Relaxed surfaces of Mo2N (Fd-3m)

Miller indices refer to the conventional cell with roughly a = 8.4 Å. A slab's termination, or an adsorbate's site, needn't be the most stable one. Unless it was free, the lattice is the bulk crystal's, which may come from another functional.

A (100) slab (24 Mo and 12 N atoms), relaxed in r2SCAN:
36
Lattice="5.8796 0 0 0 5.8796 0 0 0 25.1056" pbc="T T F"
N 2.979 2.94 7.179
N 5.841 2.94 7.179
Mo 4.41 1.321 7.397
Mo 4.41 4.558 7.397
Mo 1.47 1.543 7.502
Mo 1.47 4.337 7.502
Mo 0.166 0 9.369
Mo 2.774 0 9.369
N 4.41 1.462 9.362
Mo 0.079 2.94 9.447
Mo 2.861 2.94 9.447
N 4.41 4.417 9.362
N 2.945 0 11.503
N 5.875 0 11.503
Mo 1.47 1.586 11.465
Mo 1.47 4.294 11.465
Mo 4.41 1.582 11.562
Mo 4.41 4.297 11.562
Mo 3.052 2.94 13.544
Mo 5.767 2.94 13.544
Mo 3.056 0 13.641
Mo 5.764 0 13.641
N 1.47 1.475 13.603
N 1.47 4.405 13.603
Mo 1.47 1.304 15.737
Mo 4.41 1.391 15.659
N 0.007 2.94 15.744
N 2.932 2.94 15.744
Mo 4.41 4.488 15.659
Mo 1.47 4.575 15.737
Mo 3.013 0 17.604
Mo 5.807 0 17.604
Mo 0.149 2.94 17.708
Mo 2.791 2.94 17.708
N 4.41 1.509 17.927
N 4.41 4.371 17.927

A (111) slab (48 Mo and 24 N atoms), relaxed in r2SCAN with the first 30 atoms held:
72
Lattice="5.8796 0 0 0 10.1837 0 0 0 28.982" pbc="T T F"
N 4.41 0.849 12.091
N 0 3.395 12.091
N 2.94 3.395 12.091
N 1.47 5.941 12.091
N 0 8.486 12.091
N 2.94 8.486 12.091
Mo 0.093 1.643 13.329
Mo 2.847 1.643 13.329
Mo 4.41 4.351 13.329
Mo 3.033 6.735 13.329
Mo 5.786 6.735 13.329
Mo 1.47 9.443 13.329
Mo 1.47 4.243 13.405
Mo 4.41 9.335 13.405
N 4.41 2.546 14.491
N 1.47 7.638 14.491
Mo 1.47 0.849 15.577
Mo 4.41 5.941 15.577
Mo 4.41 0.741 15.653
Mo 0.093 3.448 15.653
Mo 2.847 3.448 15.653
Mo 1.47 5.833 15.653
Mo 3.033 8.54 15.653
Mo 5.786 8.54 15.653
N 0 1.697 16.891
N 2.94 1.697 16.891
N 4.41 4.243 16.891
N 0 6.789 16.891
N 2.94 6.789 16.891
N 1.47 9.335 16.891
N 1.627 2.463 7.544
N 0.061 5.177 7.534
N 4.426 7.722 7.513
Mo 0.089 3.422 8.446
Mo 4.441 5.966 8.438
Mo 1.474 0.828 8.498
Mo 2.955 8.5 8.52
Mo 3.011 3.372 8.592
Mo 1.498 6.034 8.648
Mo 0.001 8.492 8.588
Mo 4.476 1.01 8.771
N 1.508 4.246 9.717
N 4.405 9.346 9.707
Mo 4.413 2.515 10.75
Mo 1.48 2.4 10.832
Mo 5.771 5.155 10.841
Mo 4.418 7.511 10.847
Mo 1.446 7.622 10.754
Mo 0.097 0.07 10.89
Mo 2.85 0.063 10.869
Mo 3.041 5.145 10.896
Mo 1.461 2.656 18.089
Mo 0.115 5.028 18.128
Mo 2.82 5.036 18.11
Mo 4.427 7.758 18.095
Mo 3.04 10.134 18.116
Mo 4.381 2.528 18.246
Mo 1.47 7.619 18.213
Mo 5.76 10.099 18.176
N 4.398 5.958 19.243
N 1.484 0.859 19.299
Mo 3.094 1.787 20.219
Mo 0.029 6.881 20.334
Mo 5.875 1.696 20.43
Mo 2.878 6.861 20.352
Mo 1.486 9.338 20.448
Mo 1.434 4.27 20.545
Mo 4.357 4.359 20.547
Mo 4.434 9.337 20.483
N 5.87 0.036 21.444
N 0.017 5.203 21.439
N 2.863 5.2 21.463

A (110) slab (32 Mo and 16 N atoms), relaxed in r2SCAN:
48
Lattice="5.8796 0 0 0 8.315 0 0 0 26.3391" pbc="T T F"
N 4.41 6 7.441
Mo 4.41 4.143 7.511
Mo 1.47 4.141 7.82
N 0.008 0.041 8.695
N 2.932 0.041 8.695
Mo 0.02 6.339 8.777
Mo 2.919 6.339 8.777
Mo 0.012 2.03 8.859
Mo 2.928 2.03 8.859
Mo 4.41 4.033 10.083
Mo 1.47 4.254 10.162
N 4.41 6.176 10.204
Mo 4.41 8.301 10.237
Mo 1.47 0.011 10.269
N 1.47 2.108 10.271
Mo 3.061 2.031 11.707
Mo 5.759 2.031 11.707
N 2.972 4.175 11.749
N 5.848 4.175 11.749
Mo 0.089 6.314 11.71
Mo 2.851 6.314 11.71
Mo 1.47 8.254 13.042
Mo 4.41 0.087 13.07
N 1.47 2.103 13.144
N 4.41 6.26 13.195
Mo 4.41 4.096 13.297
Mo 1.47 4.244 13.27
N 0.032 0.017 14.59
N 2.908 0.017 14.59
Mo 3.029 2.156 14.629
Mo 5.791 2.156 14.629
Mo 0.121 6.189 14.632
Mo 2.819 6.189 14.632
N 1.47 2.018 16.135
Mo 1.47 4.143 16.102
Mo 4.41 4.168 16.07
N 4.41 6.266 16.069
Mo 4.41 0.096 16.178
Mo 1.47 8.191 16.256
Mo 2.952 6.188 17.48
Mo 5.868 6.188 17.48
Mo 2.96 2.182 17.562
Mo 5.859 2.182 17.562
N 2.948 4.199 17.645
N 5.871 4.199 17.645
Mo 4.41 8.299 18.519
Mo 1.47 8.3 18.828
N 1.47 1.842 18.898

A (311) slab (40 Mo and 20 N atoms), relaxed in r2SCAN with the first 24 atoms held:
60
Lattice="5.8796 0 0 -2.9398 9.7502 0 0 0 26.588" pbc="T T F"
N 1.47 0.443 11.051
N 0 5.318 11.051
N 2.94 5.318 11.051
Mo -0.093 1.801 11.618
Mo 3.033 1.801 11.618
Mo 1.47 6.76 11.657
Mo -1.47 6.704 11.777
N 1.47 3.102 12.304
Mo 1.47 9.251 12.831
Mo -0.093 4.404 12.991
Mo 3.033 4.404 12.991
Mo -1.47 9.194 12.951
N 0 0.886 13.558
N 2.94 0.886 13.558
N 1.47 5.761 13.558
Mo -0.093 7.119 14.125
Mo 3.033 7.119 14.125
Mo 4.41 2.328 14.165
Mo 1.47 2.272 14.284
N 1.47 8.421 14.811
Mo 4.41 4.819 15.339
Mo 1.47 4.763 15.458
Mo -2.847 9.722 15.498
Mo -0.093 9.722 15.498
N 4.41 2.413 7.345
Mo -0.028 3.515 8.062
Mo 2.968 3.515 8.062
Mo 1.47 8.395 8.204
Mo -1.47 8.493 8.166
N 0.004 0.09 8.457
N 2.935 0.09 8.457
N -1.47 4.963 8.482
Mo 4.41 1.374 9.101
Mo 0.172 6.21 9.147
Mo 2.768 6.21 9.147
Mo 1.47 1.572 9.17
N -1.47 7.496 9.808
Mo 1.47 3.894 10.36
Mo 4.41 3.904 10.377
Mo 0.088 8.865 10.458
Mo 2.852 8.865 10.458
N 4.41 1.342 16.058
N 0.009 6.188 16.069
N 2.93 6.188 16.069
Mo 0.102 2.654 16.669
Mo 2.838 2.654 16.669
Mo -1.47 7.588 16.657
Mo 1.47 7.636 16.837
N 4.41 4.015 17.312
Mo 4.41 0.409 17.94
Mo 0.154 5.324 17.97
Mo 2.786 5.324 17.97
Mo 1.47 0.354 18.055
N -1.47 6.631 18.651
N 0.049 1.65 18.772
N 2.891 1.65 18.772
Mo -0.005 8.018 18.919
Mo 2.945 8.018 18.919
Mo 4.41 3.007 18.953
Mo 1.47 3.128 18.958
